Relaxed surfaces of Bi4Se2S (R-3m)

Miller indices refer to the conventional cell with roughly a = 4.3 Å, c = 41.2 Å. A slab's termination, or an adsorbate's site, needn't be the most stable one. Unless it was free, the lattice is the bulk crystal's, which may come from another functional.

A (0001) slab (4 Bi, 1 S and 2 Se atoms), relaxed in RPBE with the first 4 atoms held:
7
Lattice="4.2286 0 0 -2.1143 3.6621 0 0 0 25.4228" pbc="T T F"
Bi 0 0 3.581
Bi 0 2.441 5.385
Se 2.114 1.221 10.336
Bi 0 0 11.896
S 0 2.441 13.717
Bi 2.114 1.221 15.561
Se 0 0 17.117

A (0001) slab with O added as an adsorbate (12 Bi, 1 O, 3 S and 6 Se atoms), relaxed in RPBE with the first 15 atoms held:
22
Lattice="0 7.3242 0 -6.3429 3.6621 0 0 0 25.4228" pbc="T T F"
Se 0 0 5.868
Se -2.114 3.662 5.868
Se -4.229 7.324 5.868
Bi -2.114 1.221 7.424
Bi -4.229 4.883 7.424
Bi 0 4.883 7.424
S -4.229 2.441 9.284
S 0 2.441 9.284
S -2.114 6.103 9.284
Bi 0 0 11.027
Bi -2.114 3.662 11.027
Bi -4.229 7.324 11.027
Se -2.114 1.221 12.587
Se -4.229 4.883 12.587
Se 0 4.883 12.587
Bi -3.3 2.044 17.259
Bi -1.306 5.498 17.259
Bi -5.699 5.732 17.927
Bi -3.197 6.983 19.134
Bi -5.532 10.263 19.134
Bi -2.049 3.624 19.58
O -0.22 2.568 19.819

A (0001) slab with O added as an adsorbate (12 Bi, 1 O, 3 S and 6 Se atoms), relaxed in RPBE with the first 15 atoms held:
22
Lattice="0 7.3242 0 -6.3429 3.6621 0 0 0 25.4228" pbc="T T F"
Se 0 0 5.868
Se -2.114 3.662 5.868
Se -4.229 7.324 5.868
Bi -2.114 1.221 7.424
Bi -4.229 4.883 7.424
Bi 0 4.883 7.424
S -4.229 2.441 9.284
S 0 2.441 9.284
S -2.114 6.103 9.284
Bi 0 0 11.027
Bi -2.114 3.662 11.027
Bi -4.229 7.324 11.027
Se -2.114 1.221 12.587
Se -4.229 4.883 12.587
Se 0 4.883 12.587
Bi -3.679 2.124 17.703
Bi -0.051 2.569 17.84
Bi -2.25 6.084 17.84
Bi -0.138 0.08 19.671
Bi -2.037 3.317 19.987
Bi -3.891 7.43 19.987
O -1.858 1.073 20.715

A (0001) slab (12 Bi, 3 S and 6 Se atoms), relaxed in RPBE with the first 15 atoms held:
21
Lattice="0 7.3242 0 -6.3429 3.6621 0 0 0 25.4228" pbc="T T F"
Se 0 0 5.868
Se -2.114 3.662 5.868
Se -4.229 7.324 5.868
Bi -2.114 1.221 7.424
Bi -4.229 4.883 7.424
Bi 0 4.883 7.424
S -4.229 2.441 9.284
S 0 2.441 9.284
S -2.114 6.103 9.284
Bi 0 0 11.027
Bi -2.114 3.662 11.027
Bi -4.229 7.324 11.027
Se -2.114 1.221 12.587
Se -4.229 4.883 12.587
Se 0 4.883 12.587
Bi -3.518 2.032 17.479
Bi -5.632 5.693 17.483
Bi -1.404 5.693 17.479
Bi -5.633 3.252 19.286
Bi -1.404 3.252 19.287
Bi -3.519 6.915 19.286

A (0001) slab with CO added as an adsorbate (12 Bi, 1 C, 1 O, 3 S and 6 Se atoms), relaxed in RPBE with the first 12 atoms held:
23
Lattice="0 7.3242 0 -6.3429 3.6621 0 0 0 25.4228" pbc="T T F"
Bi 0 0 3.581
Bi -2.114 3.662 3.581
Bi -4.229 7.324 3.581
Bi -4.229 2.441 5.385
Bi 0 2.441 5.385
Bi -2.114 6.103 5.385
Se -2.114 1.221 10.336
Se -4.229 4.883 10.336
Se 0 4.883 10.336
Bi 0 0 11.896
Bi -2.114 3.662 11.896
Bi -4.229 7.324 11.896
S -4.229 2.441 13.712
S 0 2.443 13.712
S -2.114 6.103 13.713
Bi -4.228 4.882 15.558
Bi 0 4.882 15.559
Bi -2.115 8.544 15.558
Se 0 0 17.113
Se -2.115 3.662 17.114
Se -4.228 7.324 17.114
O -6.313 6.386 20.962
C -6.272 5.476 21.647

A (0001) slab with CO added as an adsorbate (12 Bi, 1 C, 1 O, 3 S and 6 Se atoms), relaxed in RPBE with the first 15 atoms held:
23
Lattice="0 7.3242 0 -6.3429 3.6621 0 0 0 25.4228" pbc="T T F"
Se 0 0 5.868
Se -2.114 3.662 5.868
Se -4.229 7.324 5.868
Bi -2.114 1.221 7.424
Bi -4.229 4.883 7.424
Bi 0 4.883 7.424
S -4.229 2.441 9.284
S 0 2.441 9.284
S -2.114 6.103 9.284
Bi 0 0 11.027
Bi -2.114 3.662 11.027
Bi -4.229 7.324 11.027
Se -2.114 1.221 12.587
Se -4.229 4.883 12.587
Se 0 4.883 12.587
Bi -4.177 2.498 17.225
Bi -6.287 6.161 17.23
Bi -2.057 6.163 17.227
Bi -6.287 3.721 19.035
Bi -2.064 3.719 19.029
Bi -4.171 7.382 19.033
C -0.043 4.389 23.199
O -0.303 5.49 23.338

A (0001) slab with N added as an adsorbate (12 Bi, 1 N, 3 S and 6 Se atoms), relaxed in RPBE with the first 15 atoms held:
22
Lattice="0 7.3242 0 -6.3429 3.6621 0 0 0 25.4228" pbc="T T F"
Se 0 0 5.868
Se -2.114 3.662 5.868
Se -4.229 7.324 5.868
Bi -2.114 1.221 7.424
Bi -4.229 4.883 7.424
Bi 0 4.883 7.424
S -4.229 2.441 9.284
S 0 2.441 9.284
S -2.114 6.103 9.284
Bi 0 0 11.027
Bi -2.114 3.662 11.027
Bi -4.229 7.324 11.027
Se -2.114 1.221 12.587
Se -4.229 4.883 12.587
Se 0 4.883 12.587
Bi -4.057 2.342 16.802
Bi -2.354 5.617 17.663
Bi -6.041 6.554 17.663
Bi -5.989 3.458 18.709
N -3.687 2.129 19.016
Bi -1.928 3.394 19.741
Bi -3.903 7.296 19.741

A (0001) slab with N added as an adsorbate (12 Bi, 1 N, 3 S and 6 Se atoms), relaxed in RPBE with the first 12 atoms held:
22
Lattice="0 7.3242 0 -6.3429 3.6621 0 0 0 25.4228" pbc="T T F"
Bi 0 0 3.581
Bi -2.114 3.662 3.581
Bi -4.229 7.324 3.581
Bi -4.229 2.441 5.385
Bi 0 2.441 5.385
Bi -2.114 6.103 5.385
Se -2.114 1.221 10.336
Se -4.229 4.883 10.336
Se 0 4.883 10.336
Bi 0 0 11.896
Bi -2.114 3.662 11.896
Bi -4.229 7.324 11.896
S -4.209 2.435 13.718
S -0.055 2.473 13.665
S -2.099 6.089 13.718
Bi -2.009 8.447 15.482
Bi -6.206 8.503 15.482
Bi -4.23 4.884 15.848
Se -0.08 7.248 17.136
Se -4.203 7.432 17.136
Se -1.57 3.348 17.47
N -3.104 4.234 17.616

A (0001) slab with Bi2SSe2 beyond the crystal's formula (6 Bi, 2 S and 4 Se atoms), relaxed in r2SCAN+rVV10:
12
Lattice="4.2286 0 0 -2.1143 3.6621 0 0 0 34.4961" pbc="T T F"
Se 0 0 7.2
Bi 0 2.441 8.694
S 2.114 1.221 10.473
Bi 0 0 12.19
Se 0 2.441 13.726
Bi 2.114 1.221 16.371
Bi 0 0 18.125
Se 0 2.441 20.771
Bi 2.114 1.221 22.307
S 0 0 24.024
Bi 0 2.441 25.803
Se 2.114 1.221 27.296

A (0001) slab with Bi2 beyond the crystal's formula (6 Bi, 1 S and 2 Se atoms), relaxed in r2SCAN+rVV10:
9
Lattice="4.2286 0 0 -2.1143 3.6621 0 0 0 29.7285" pbc="T T F"
Bi 0 0 7.181
Bi 0 2.441 8.934
Se 2.114 1.221 11.611
Bi 0 0 13.135
S 0 2.441 14.864
Bi 2.114 1.221 16.594
Se 0 0 18.117
Bi 0 2.441 20.794
Bi 2.114 1.221 22.547

A (0001) slab with Bi8S4 beyond the crystal's formula (16 Bi, 6 S and 4 Se atoms), relaxed in r2SCAN+rVV10:
26
Lattice="4.2286 0 0 0 7.3242 0 0 0 41.5093" pbc="T T F"
S 3.114 3.881 8.49
S 0.024 7.316 9.447
Bi 0.924 2.758 9.636
Bi 2.002 5.836 10.269
Bi 2.191 1.262 12.677
Bi 4.154 4.909 12.917
Bi 0.086 0.141 14.503
Bi 2.028 3.597 14.6
Se 2.118 1.216 17.51
Se 4.226 4.888 17.504
Bi 2.115 3.664 19.026
Bi 0.003 7.323 19.029
S 0 2.441 20.755
S 2.114 6.103 20.755
Bi 2.114 1.219 22.483
Bi 4.226 4.884 22.481
Se 2.111 3.666 23.999
Se 0.003 7.319 24.005
Bi 2.2 1.286 26.909
Bi 4.143 4.742 27.006
Bi 0.075 7.298 28.592
Bi 2.037 3.621 28.832
Bi 2.227 6.371 31.24
Bi 3.305 2.125 31.873
S 4.205 4.891 32.062
S 1.114 1.002 33.019
